Relaxed structures: Pm-3m SrHg(100) on Fm-3m Cu(100)

2 cells of SrHg(100) on 5 of Cu(100), with [01-1] along [01-3]; the film is strained by +1.1% and +1.1% in the plane and −0.8% along its normal. The learned potential PET-MAD placed the film on the substrate, for up to three pairs of terminations. DFT then relaxed up to 6 Å on each side of the interface, with the rest of the substrate held and the rest of the film rigid, and the same atoms of each slab alone.

The interface (35 Cu, 6 Hg and 6 Sr atoms), relaxed in r2SCAN+rVV10:
47
Lattice="2.5239 5.0479 0 -5.0479 2.5239 0 0 0 35.84" pbc="T T F"
Cu -2.524 2.523 7.01
Cu 0 2.523 7.01
Cu -2.524 5.047 7.01
Cu 0 5.047 7.01
Cu -2.524 7.57 7.01
Cu -1.263 1.261 8.728
Cu -3.787 3.784 8.728
Cu -1.263 3.784 8.728
Cu 1.261 3.784 8.728
Cu -1.263 6.308 8.728
Cu 0.001 0.001 10.506
Cu -2.523 2.525 10.506
Cu 0.001 2.525 10.506
Cu -2.523 5.049 10.506
Cu 0.001 5.049 10.506
Cu -1.262 1.262 12.26
Cu -3.786 3.786 12.26
Cu -1.262 3.786 12.26
Cu 1.262 3.786 12.26
Cu -1.262 6.31 12.26
Cu -5.047 2.524 14.048
Cu -2.525 2.524 14.049
Cu -0.001 2.526 14.039
Cu -2.524 5.048 14.029
Cu 0.002 5.047 14.039
Cu -1.261 1.262 15.814
Cu -3.77 3.825 15.805
Cu -1.25 3.787 15.828
Cu 1.252 3.786 15.83
Cu -1.279 6.271 15.806
Cu -2.577 2.459 17.492
Cu -4.993 2.591 17.497
Cu 0.004 2.522 17.644
Cu -2.523 5.046 17.649
Cu -0.004 5.054 17.643
Hg -1.643 3.364 19.627
Hg 1.632 4.193 19.622
Sr 0.616 1.706 21.131
Sr -0.626 5.851 21.131
Hg -1.781 3.241 23.028
Hg 1.772 4.317 23.027
Sr 0.626 1.886 25.019
Sr -0.635 5.671 25.019
Hg -1.9 3.15 27.028
Hg 1.886 4.412 27.028
Sr 0.624 1.885 28.868
Sr -0.638 5.67 28.868

The strained slab of Pm-3m SrHg(100) alone (6 Hg and 6 Sr atoms), relaxed in r2SCAN+rVV10:
12
Lattice="2.5239 5.0479 0 -5.0479 2.5239 0 0 0 23.04" pbc="T T F"
Hg -1.898 3.14 6.688
Hg 1.888 4.402 6.688
Sr 0.628 1.88 8.521
Sr -0.634 5.666 8.521
Hg -1.896 3.143 10.474
Hg 1.89 4.405 10.474
Sr 0.629 1.881 12.454
Sr -0.633 5.667 12.454
Hg -1.897 3.145 14.462
Hg 1.889 4.407 14.462
Sr 0.627 1.88 16.302
Sr -0.635 5.665 16.302

The interface (35 Cu, 6 Hg and 6 Sr atoms), relaxed in r2SCAN+rVV10:
47
Lattice="2.5239 5.0479 0 -5.0479 2.5239 0 0 0 35.84" pbc="T T F"
Cu -2.524 2.523 6.56
Cu 0 2.523 6.56
Cu -2.524 5.047 6.56
Cu 0 5.047 6.56
Cu -2.524 7.57 6.56
Cu -1.263 1.261 8.278
Cu -3.787 3.784 8.278
Cu -1.263 3.784 8.278
Cu 1.261 3.784 8.278
Cu -1.263 6.308 8.278
Cu 0.001 0.001 10.056
Cu -2.523 2.525 10.056
Cu 0.001 2.525 10.056
Cu -2.523 5.049 10.056
Cu 0.001 5.049 10.056
Cu -1.262 1.262 11.81
Cu -3.786 3.786 11.81
Cu -1.262 3.786 11.81
Cu 1.262 3.786 11.81
Cu -1.262 6.31 11.81
Cu -2.523 2.527 13.597
Cu 0.001 2.523 13.595
Cu -2.525 5.044 13.596
Cu -0.002 5.049 13.602
Cu -2.521 7.57 13.6
Cu -1.249 1.285 15.352
Cu -3.766 3.781 15.401
Cu -1.28 3.789 15.392
Cu 1.256 3.755 15.359
Cu -1.267 6.314 15.373
Cu 0.017 5.073 17.034
Cu 2.494 5.022 17.064
Cu -2.498 2.512 17.201
Cu 0.002 2.52 17.156
Cu -2.532 5.055 17.234
Sr -4.24 3.186 19.76
Sr -0.492 4.387 19.763
Hg -1.745 1.879 21.742
Hg -2.986 5.691 21.738
Sr -4.257 3.157 23.643
Sr -0.473 4.41 23.644
Hg -1.734 1.889 25.652
Hg -2.997 5.675 25.652
Sr -4.26 3.145 27.588
Sr -0.474 4.407 27.588
Hg -1.739 1.88 29.423
Hg -3.001 5.666 29.423

The strained slab of Pm-3m SrHg(100) alone (6 Hg and 6 Sr atoms), relaxed in r2SCAN+rVV10:
12
Lattice="2.5239 5.0479 0 -5.0479 2.5239 0 0 0 23.04" pbc="T T F"
Sr -4.253 3.147 6.734
Sr -0.467 4.409 6.734
Hg -1.729 1.885 8.553
Hg -2.991 5.671 8.553
Sr -4.253 3.147 10.531
Sr -0.467 4.409 10.531
Hg -1.73 1.885 12.528
Hg -2.992 5.671 12.528
Sr -4.255 3.141 14.464
Sr -0.469 4.403 14.464
Hg -1.734 1.876 16.299
Hg -2.996 5.662 16.299
